Relaxed structures from a DFT study of Si2Cl6 adsorbed on β-Si3N4(0001) with 6.0 NH2 and 6.0 NH per nm²

They can include metastable forms and reference structures, such as a clean host or a free molecule. Learned potentials proposed many of the starting structures, and made any amorphous part.

A slab (Cl6H45N69Si47), relaxed in r2SCAN+rVV10 with the first 60 atoms held:
167
Lattice="13.1581 0 0 -6.5791 11.3953 0 0 0 30" pbc="T T F"
H 10.907 0.976 5
H 6.859 1.361 5
H 1.971 1.461 5
H 4.328 4.775 5
H 0.28 5.159 5
H 8.55 5.26 5
H -2.251 8.573 5
H 6.859 8.957 5
H 1.971 9.058 5
H 4.546 1.866 5.36
H -0.657 2.727 5.36
H 9.268 3.005 5.359
H -2.033 5.664 5.36
H 5.922 6.525 5.36
H 2.689 6.803 5.359
H 4.546 9.463 5.36
H -0.657 10.323 5.36
H -3.89 10.602 5.359
N 8.772 0 6.197
Si 10.487 0.212 6.197
Si 7.731 1.379 6.197
Si 1.52 2.207 6.197
N -0.203 2.392 6.197
N 4.609 2.426 6.197
N 8.752 2.779 6.197
N 2.193 3.798 6.197
Si 3.908 4.011 6.197
Si 1.152 5.177 6.197
Si 8.099 6.006 6.197
N -1.97 6.225 6.197
N 6.376 6.191 6.197
N 2.173 6.577 6.197
N -4.386 7.597 6.197
Si -2.672 7.809 6.197
Si 7.731 8.975 6.197
Si 1.52 9.804 6.197
N -0.203 9.989 6.197
N 4.609 10.023 6.197
N -4.406 10.375 6.197
N 4.386 0 7.649
N 10.985 1.02 7.649
N 1.97 1.372 7.649
N 6.782 1.406 7.649
Si 5.059 1.591 7.649
Si -1.152 2.42 7.649
Si 9.251 3.586 7.649
N -2.193 3.799 7.649
N 4.406 4.818 7.649
N 0.203 5.205 7.649
N 8.549 5.171 7.649
Si -1.52 5.389 7.649
Si 5.427 6.218 7.649
Si 2.672 7.384 7.649
N 4.386 7.597 7.649
N -2.173 8.617 7.649
N 1.97 8.969 7.649
N 6.782 9.003 7.649
Si 5.059 9.188 7.649
Si -1.152 10.017 7.649
Si -3.908 11.183 7.649
N 8.77 0.003 9.122
Si 10.49 0.201 9.102
Si 7.734 1.391 9.109
Si 1.507 2.212 9.093
N -0.217 2.385 9.101
N 4.606 2.412 9.101
N 8.758 2.794 9.099
N 2.192 3.798 9.126
Si 3.913 4.006 9.101
Si 1.161 5.193 9.103
Si 8.085 6.005 9.103
N -1.96 6.208 9.096
N 6.36 6.192 9.094
N 2.181 6.594 9.095
N 8.77 7.596 9.125
Si -2.667 7.793 9.101
Si 7.735 8.982 9.101
Si 1.51 9.807 9.101
N -0.217 9.989 9.095
N 4.617 10.013 9.093
N -4.403 10.388 9.092
N 4.388 4.824 10.546
Si -1.164 9.997 10.549
Si -3.901 11.191 10.538
N 10.987 0.999 10.557
N 1.966 1.38 10.557
N 6.792 1.415 10.57
Si 5.071 1.589 10.562
Si -1.164 2.395 10.564
Si 9.25 3.604 10.562
N 0.224 5.214 10.556
N 8.538 5.177 10.556
Si -1.495 5.378 10.555
Si 5.414 6.214 10.554
Si 2.67 7.409 10.556
N 4.39 7.608 10.646
N -2.18 8.6 10.554
N 1.953 8.98 10.555
N 6.798 9.037 10.556
Si 5.075 9.194 10.56
N -2.192 11.389 10.633
N -2.184 3.79 10.654
N -2.003 6.246 11.928
N 6.429 6.222 11.928
N 2.172 6.543 11.938
N -0.159 10.009 11.93
N 4.57 10.059 11.943
Si 10.47 0.229 12.027
Si 7.741 1.37 12.03
Si 1.53 2.269 11.972
N -0.155 2.378 11.962
N 4.553 2.449 11.955
N 8.755 2.74 11.952
Si 3.912 4.041 12.022
Si 1.139 5.19 12.035
Si 8.124 6.014 12.02
Si -2.674 7.804 12.019
Si 7.716 8.957 12.023
Si 1.536 9.805 12.025
N -4.38 10.331 11.961
N 2.187 11.39 12.142
N 2.198 3.816 12.17
N -4.383 7.61 12.16
H -3.551 10.147 12.538
H 9.529 2.668 12.614
H -2.376 5.621 12.64
H 2.912 6.515 12.639
H 6.082 6.884 12.622
H 4.175 9.426 12.637
H 5.214 2.224 12.715
H -0.518 3.011 12.674
H -0.644 10.389 12.733
H 2.003 0.271 13.035
H 3.225 1.35 13.105
N 2.215 1.267 13.344
N 10.847 1.141 13.432
N 4.36 4.923 13.42
N 0.16 5.118 13.43
N 8.7 5.213 13.43
N -2.238 8.678 13.428
N 6.725 8.894 13.419
N 2.078 8.999 13.444
N 6.787 1.539 13.46
H 8.458 4.248 13.587
H 5.334 5.151 13.55
H -0.496 5.852 13.64
H 1.781 8.053 13.628
H 6.046 9.621 13.582
H 11.802 1.314 13.71
H -1.276 8.766 13.71
H 6.442 0.774 14.019
H 6.97 2.337 14.05
H 10.293 0.902 14.244
H -2.849 8.637 14.23
H 3.935 4.597 14.277
H 0.53 4.671 14.256
H 8.701 5.753 14.283
H 7.189 8.631 14.278
H 2.116 9.555 14.286
Cl 4.131 0.155 15.151
Si 2.175 1.321 15.169
Cl 0.222 2.336 15.273
Cl 3.138 2.951 16.026
Cl 5.843 10.636 16.291
Cl -4.454 9.114 16.39
Si -5.304 10.996 16.529
Cl 1.579 0.251 18.44

A slab (Cl6H45N69Si47), relaxed in r2SCAN+rVV10 with the first 60 atoms held:
167
Lattice="13.1581 0 0 -6.5791 11.3953 0 0 0 30" pbc="T T F"
H 10.907 0.976 5
H 6.859 1.361 5
H 1.971 1.461 5
H 4.328 4.775 5
H 0.28 5.159 5
H 8.55 5.26 5
H -2.251 8.573 5
H 6.859 8.957 5
H 1.971 9.058 5
H 4.546 1.866 5.36
H -0.657 2.727 5.36
H 9.268 3.005 5.359
H -2.033 5.664 5.36
H 5.922 6.525 5.36
H 2.689 6.803 5.359
H 4.546 9.463 5.36
H -0.657 10.323 5.36
H -3.89 10.602 5.359
N 8.772 0 6.197
Si 10.487 0.212 6.197
Si 7.731 1.379 6.197
Si 1.52 2.207 6.197
N -0.203 2.392 6.197
N 4.609 2.426 6.197
N 8.752 2.779 6.197
N 2.193 3.798 6.197
Si 3.908 4.011 6.197
Si 1.152 5.177 6.197
Si 8.099 6.006 6.197
N -1.97 6.225 6.197
N 6.376 6.191 6.197
N 2.173 6.577 6.197
N -4.386 7.597 6.197
Si -2.672 7.809 6.197
Si 7.731 8.975 6.197
Si 1.52 9.804 6.197
N -0.203 9.989 6.197
N 4.609 10.023 6.197
N -4.406 10.375 6.197
N 4.386 0 7.649
N 10.985 1.02 7.649
N 1.97 1.372 7.649
N 6.782 1.406 7.649
Si 5.059 1.591 7.649
Si -1.152 2.42 7.649
Si 9.251 3.586 7.649
N -2.193 3.799 7.649
N 4.406 4.818 7.649
N 0.203 5.205 7.649
N 8.549 5.171 7.649
Si -1.52 5.389 7.649
Si 5.427 6.218 7.649
Si 2.672 7.384 7.649
N 4.386 7.597 7.649
N -2.173 8.617 7.649
N 1.97 8.969 7.649
N 6.782 9.003 7.649
Si 5.059 9.188 7.649
Si -1.152 10.017 7.649
Si -3.908 11.183 7.649
N 8.772 0.002 9.124
Si 10.492 0.202 9.102
Si 7.738 1.39 9.105
Si 1.506 2.209 9.095
N -0.218 2.383 9.105
N 4.606 2.412 9.102
N 8.761 2.792 9.096
N 2.191 3.796 9.129
Si 3.911 4.006 9.101
Si 1.159 5.192 9.103
Si 8.086 6.006 9.101
N -1.96 6.208 9.097
N 6.361 6.192 9.092
N 2.18 6.592 9.095
N -4.387 7.597 9.123
Si -2.666 7.793 9.099
Si 7.734 8.983 9.1
Si 1.509 9.807 9.101
N -0.217 9.991 9.093
N 4.616 10.013 9.094
N -4.401 10.389 9.094
N 4.388 4.826 10.542
N 8.545 5.177 10.55
N -2.176 8.603 10.548
Si -3.903 11.186 10.547
N 10.985 1.002 10.557
N 1.965 1.376 10.562
N 6.794 1.412 10.561
Si 5.078 1.591 10.56
Si -1.161 2.394 10.573
Si 9.251 3.602 10.558
N 0.221 5.209 10.556
Si -1.498 5.38 10.56
Si 5.414 6.217 10.552
Si 2.667 7.404 10.558
N 4.386 7.608 10.649
N 1.948 8.975 10.553
N 6.793 9.028 10.551
Si 5.071 9.196 10.562
Si -1.161 10 10.551
N -2.183 3.79 10.663
N -2.192 11.392 10.65
N 4.571 2.476 11.938
N 8.737 2.743 11.941
N 6.432 6.222 11.921
N -2 6.253 11.937
N 2.164 6.539 11.94
N -0.162 10.002 11.935
N 4.569 10.069 11.944
Si 10.461 0.237 12.027
Si 7.734 1.368 12.024
Si 1.541 2.265 11.975
N -0.146 2.378 11.977
Si 3.915 4.061 12.026
Si 1.136 5.183 12.032
Si 8.125 6.008 12.014
Si -2.675 7.815 12.012
Si 7.709 8.943 12.018
Si 1.536 9.799 12.023
N -4.396 10.324 11.962
N 2.203 3.814 12.177
N -4.379 7.601 12.15
N 2.178 11.388 12.151
H -3.572 10.126 12.543
H 9.493 2.691 12.625
H -2.399 5.626 12.635
H 2.911 6.501 12.635
H 6.101 6.902 12.609
H 4.183 9.433 12.641
H -0.5 3.043 12.668
H -0.568 10.579 12.664
H 5.011 2.104 12.777
H 1.946 0.277 13.077
H 3.207 1.345 13.176
N 10.82 1.185 13.415
N 2.2 1.255 13.385
N 4.338 4.992 13.399
N 0.145 5.079 13.425
N 8.697 5.205 13.427
N -2.271 8.74 13.409
N 6.703 8.835 13.405
N 2.091 8.993 13.437
N 6.77 1.383 13.461
H 5.311 5.235 13.514
H 8.415 4.253 13.599
H -0.515 5.815 13.618
H 1.789 8.05 13.626
H -1.299 8.901 13.625
H 6.074 9.609 13.561
H 11.784 1.297 13.692
H 6.55 2.261 13.911
H 6.981 0.702 14.176
H 10.274 0.93 14.228
H -2.788 8.509 14.248
H 3.953 4.635 14.265
H 0.592 4.736 14.264
H 8.682 5.756 14.273
H 7.223 8.664 14.257
H 2.152 9.546 14.279
Cl 0.187 0.221 15.221
Si 2.06 1.356 15.21
Cl 4.052 2.406 15.36
Cl 1.121 3.025 16.023
Cl -1.471 10.695 16.104
Cl -4.308 9.17 16.391
Si -3.464 11.059 16.494
Cl 2.957 0.285 18.432

A slab (Cl6H45N69Si47), relaxed in r2SCAN+rVV10 with the first 60 atoms held:
167
Lattice="13.1581 0 0 -6.5791 11.3953 0 0 0 30" pbc="T T F"
H 10.907 0.976 5
H 6.859 1.361 5
H 1.971 1.461 5
H 4.328 4.775 5
H 0.28 5.159 5
H 8.55 5.26 5
H -2.251 8.573 5
H 6.859 8.957 5
H 1.971 9.058 5
H 4.546 1.866 5.36
H -0.657 2.727 5.36
H 9.268 3.005 5.359
H -2.033 5.664 5.36
H 5.922 6.525 5.36
H 2.689 6.803 5.359
H 4.546 9.463 5.36
H -0.657 10.323 5.36
H -3.89 10.602 5.359
N 8.772 0 6.197
Si 10.487 0.212 6.197
Si 7.731 1.379 6.197
Si 1.52 2.207 6.197
N -0.203 2.392 6.197
N 4.609 2.426 6.197
N 8.752 2.779 6.197
N 2.193 3.798 6.197
Si 3.908 4.011 6.197
Si 1.152 5.177 6.197
Si 8.099 6.006 6.197
N -1.97 6.225 6.197
N 6.376 6.191 6.197
N 2.173 6.577 6.197
N -4.386 7.597 6.197
Si -2.672 7.809 6.197
Si 7.731 8.975 6.197
Si 1.52 9.804 6.197
N -0.203 9.989 6.197
N 4.609 10.023 6.197
N -4.406 10.375 6.197
N 4.386 0 7.649
N 10.985 1.02 7.649
N 1.97 1.372 7.649
N 6.782 1.406 7.649
Si 5.059 1.591 7.649
Si -1.152 2.42 7.649
Si 9.251 3.586 7.649
N -2.193 3.799 7.649
N 4.406 4.818 7.649
N 0.203 5.205 7.649
N 8.549 5.171 7.649
Si -1.52 5.389 7.649
Si 5.427 6.218 7.649
Si 2.672 7.384 7.649
N 4.386 7.597 7.649
N -2.173 8.617 7.649
N 1.97 8.969 7.649
N 6.782 9.003 7.649
Si 5.059 9.188 7.649
Si -1.152 10.017 7.649
Si -3.908 11.183 7.649
N 8.774 -0.001 9.124
Si 10.495 0.201 9.103
Si 7.742 1.391 9.101
Si 1.507 2.205 9.109
N -0.22 2.391 9.098
N 4.615 2.414 9.095
N 8.761 2.795 9.095
N 2.191 3.796 9.123
Si 3.909 4 9.101
Si 1.159 5.186 9.103
Si 8.08 6.006 9.102
N -1.956 6.217 9.102
N 6.357 6.188 9.094
N 2.179 6.589 9.093
N -4.384 7.596 9.127
Si -2.668 7.797 9.094
Si 7.733 8.982 9.1
Si 1.512 9.804 9.1
N -0.217 9.985 9.093
N 4.617 10.01 9.094
N -4.392 10.381 9.102
N 6.789 8.983 10.545
Si -1.163 10.018 10.54
N 4.389 0.003 10.638
N 10.983 1.009 10.554
N 1.955 1.379 10.571
N 6.799 1.409 10.553
Si 5.081 1.589 10.55
Si -1.169 2.412 10.559
Si 9.248 3.613 10.554
N 4.405 4.797 10.555
N 0.22 5.219 10.56
N 8.53 5.183 10.555
Si -1.492 5.393 10.565
Si 5.407 6.204 10.555
Si 2.661 7.395 10.558
N 4.377 7.594 10.646
N -2.18 8.609 10.56
N 1.938 8.966 10.555
Si 5.072 9.178 10.555
Si -3.915 11.196 10.563
N -2.191 3.812 10.653
N -0.174 2.416 11.948
N 4.569 2.454 11.932
N 8.751 2.735 11.925
N 6.406 6.204 11.936
N 2.163 6.527 11.941
N 4.562 10.057 11.927
Si 10.47 0.231 12.02
Si 7.738 1.376 12.017
Si 1.518 2.223 12.033
Si 3.898 4.026 12.026
Si 1.146 5.158 12.031
Si 8.093 5.983 12.034
N -1.985 6.274 11.964
Si -2.73 7.788 11.977
Si 7.701 8.96 12.024
Si 1.549 9.799 12.021
N -0.173 10.031 11.961
N -4.408 10.317 11.954
N 2.2 3.797 12.147
N 8.753 7.589 12.179
N 2.184 11.391 12.16
H -0.426 10.841 12.54
H 9.478 2.728 12.638
H -0.505 3.113 12.617
H 2.904 6.512 12.64
H 6.051 6.852 12.637
H 4.179 9.428 12.631
H 4.439 1.833 12.722
H -2.354 5.641 12.674
H -4.514 10.992 12.724
H -1.232 9.2 13.029
H -2.777 9.72 13.106
N -2.202 8.887 13.341
N 10.878 1.129 13.43
N 6.761 1.309 13.425
N 4.327 4.898 13.444
N 0.171 5.038 13.439
N 8.641 5.16 13.423
N 6.714 8.905 13.417
N 2.109 8.973 13.42
N 1.843 1.327 13.468
H 11.836 1.398 13.589
H 8.322 4.226 13.62
H 5.298 5.099 13.633
H 1.764 8.036 13.576
H 6.056 9.643 13.607
H 6.174 2.081 13.696
H -0.465 5.771 13.716
H 1.065 0.98 14.008
H 2.654 1.426 14.058
H 7.11 0.817 14.233
H 0.639 4.656 14.249
H 10.412 0.858 14.284
H 3.823 4.655 14.284
H 8.825 5.697 14.258
H 7.108 8.519 14.262
H 2.02 9.513 14.271
Cl -2.225 11.12 15.132
Si -2.182 8.83 15.168
Cl -2.222 6.635 15.278
Cl -0.262 8.894 15.961
Cl 7.8 7.326 16.417
Cl -5.311 10.563 16.421
Si -4.072 8.931 16.586
Cl -3.301 8.919 18.475

A slab (Cl6H45N69Si47), relaxed in r2SCAN+rVV10 with the first 60 atoms held:
167
Lattice="13.1581 0 0 -6.5791 11.3953 0 0 0 30" pbc="T T F"
H 10.907 0.976 5
H 6.859 1.361 5
H 1.971 1.461 5
H 4.328 4.775 5
H 0.28 5.159 5
H 8.55 5.26 5
H -2.251 8.573 5
H 6.859 8.957 5
H 1.971 9.058 5
H 4.546 1.866 5.36
H -0.657 2.727 5.36
H 9.268 3.005 5.359
H -2.033 5.664 5.36
H 5.922 6.525 5.36
H 2.689 6.803 5.359
H 4.546 9.463 5.36
H -0.657 10.323 5.36
H -3.89 10.602 5.359
N 8.772 0 6.197
Si 10.487 0.212 6.197
Si 7.731 1.379 6.197
Si 1.52 2.207 6.197
N -0.203 2.392 6.197
N 4.609 2.426 6.197
N 8.752 2.779 6.197
N 2.193 3.798 6.197
Si 3.908 4.011 6.197
Si 1.152 5.177 6.197
Si 8.099 6.006 6.197
N -1.97 6.225 6.197
N 6.376 6.191 6.197
N 2.173 6.577 6.197
N -4.386 7.597 6.197
Si -2.672 7.809 6.197
Si 7.731 8.975 6.197
Si 1.52 9.804 6.197
N -0.203 9.989 6.197
N 4.609 10.023 6.197
N -4.406 10.375 6.197
N 4.386 0 7.649
N 10.985 1.02 7.649
N 1.97 1.372 7.649
N 6.782 1.406 7.649
Si 5.059 1.591 7.649
Si -1.152 2.42 7.649
Si 9.251 3.586 7.649
N -2.193 3.799 7.649
N 4.406 4.818 7.649
N 0.203 5.205 7.649
N 8.549 5.171 7.649
Si -1.52 5.389 7.649
Si 5.427 6.218 7.649
Si 2.672 7.384 7.649
N 4.386 7.597 7.649
N -2.173 8.617 7.649
N 1.97 8.969 7.649
N 6.782 9.003 7.649
Si 5.059 9.188 7.649
Si -1.152 10.017 7.649
Si -3.908 11.183 7.649
N 8.772 0 9.131
Si 10.492 0.2 9.101
Si 7.738 1.391 9.103
Si 1.506 2.208 9.102
N -0.219 2.392 9.095
N 4.617 2.413 9.095
N 8.76 2.792 9.096
N 2.193 3.799 9.13
Si 3.914 3.998 9.102
Si 1.159 5.189 9.102
Si 8.085 6.006 9.102
N -1.962 6.211 9.095
N 6.36 6.19 9.095
N 2.18 6.591 9.095
N -4.386 7.597 9.131
Si -2.665 7.797 9.102
Si 7.738 8.987 9.102
Si 1.505 9.805 9.102
N -0.219 9.989 9.095
N 4.617 10.01 9.094
N -4.399 10.389 9.095
N 4.386 0.001 10.65
N 10.99 1.003 10.554
N 1.952 1.377 10.555
N 6.795 1.42 10.558
Si 5.075 1.588 10.558
Si -1.162 2.408 10.558
Si 9.247 3.601 10.558
N 4.41 4.801 10.556
N 0.216 5.218 10.557
N 8.532 5.175 10.557
Si -1.503 5.386 10.557
Si 5.415 6.206 10.556
Si 2.666 7.4 10.556
N 4.385 7.596 10.648
N -2.169 8.6 10.557
N 1.951 8.973 10.556
N 6.794 9.017 10.556
Si 5.074 9.183 10.555
Si -1.164 10.005 10.557
Si -3.912 11.199 10.557
N -2.192 3.798 10.652
N -0.156 2.416 11.941
N 4.565 2.454 11.94
N 8.754 2.725 11.941
N 6.42 6.218 11.938
N -2.017 6.253 11.939
N 2.172 6.526 11.939
N -0.159 10.015 11.94
N 4.559 10.046 11.936
N -4.406 10.322 11.938
Si 10.473 0.224 12.013
Si 7.723 1.363 12.021
Si 1.54 2.209 12.019
Si 3.898 4.026 12.02
Si 1.145 5.162 12.019
Si 8.114 6.01 12.017
Si -2.683 7.825 12.02
Si 7.722 8.96 12.019
Si 1.535 9.805 12.02
N 8.77 -0.001 12.18
N 2.193 3.8 12.182
N -4.387 7.598 12.183
H 4.146 1.822 12.622
H 9.51 2.678 12.624
H -0.496 3.094 12.623
H -2.433 5.62 12.621
H 2.928 6.482 12.622
H 6.079 6.893 12.621
H 4.133 9.414 12.614
H -3.651 10.279 12.622
H -0.498 10.692 12.623
N 10.915 1.122 13.421
N 6.727 1.292 13.433
N 2.112 1.379 13.422
N 4.333 4.929 13.429
N 0.145 5.091 13.427
N 8.672 5.178 13.427
N -2.245 8.725 13.429
N 6.718 8.888 13.425
N 2.1 8.978 13.428
H 11.899 1.312 13.547
H 6.033 9.62 13.548
H 1.798 0.429 13.558
H 6.058 2.036 13.569
H 8.36 4.226 13.557
H 5.313 5.129 13.571
H -0.511 5.846 13.574
H 1.788 8.028 13.571
H -1.266 8.932 13.568
H 10.496 0.769 14.271
H 7.23 1.086 14.285
H 2.048 1.913 14.278
H 3.894 4.607 14.281
H 0.63 4.848 14.28
H 8.591 5.712 14.282
H -2.683 8.409 14.283
H 7.203 8.676 14.286
H 2.047 9.518 14.28
Cl 10.843 3.882 15.579
Cl -0.019 0.047 15.986
Cl 1.29 2.976 16.865
Cl 9.485 1.17 16.954
Si 10.91 2.621 17.156
Si -0.153 1.595 17.297
Cl 10.57 3.643 18.883
Cl 0.137 0.899 19.186
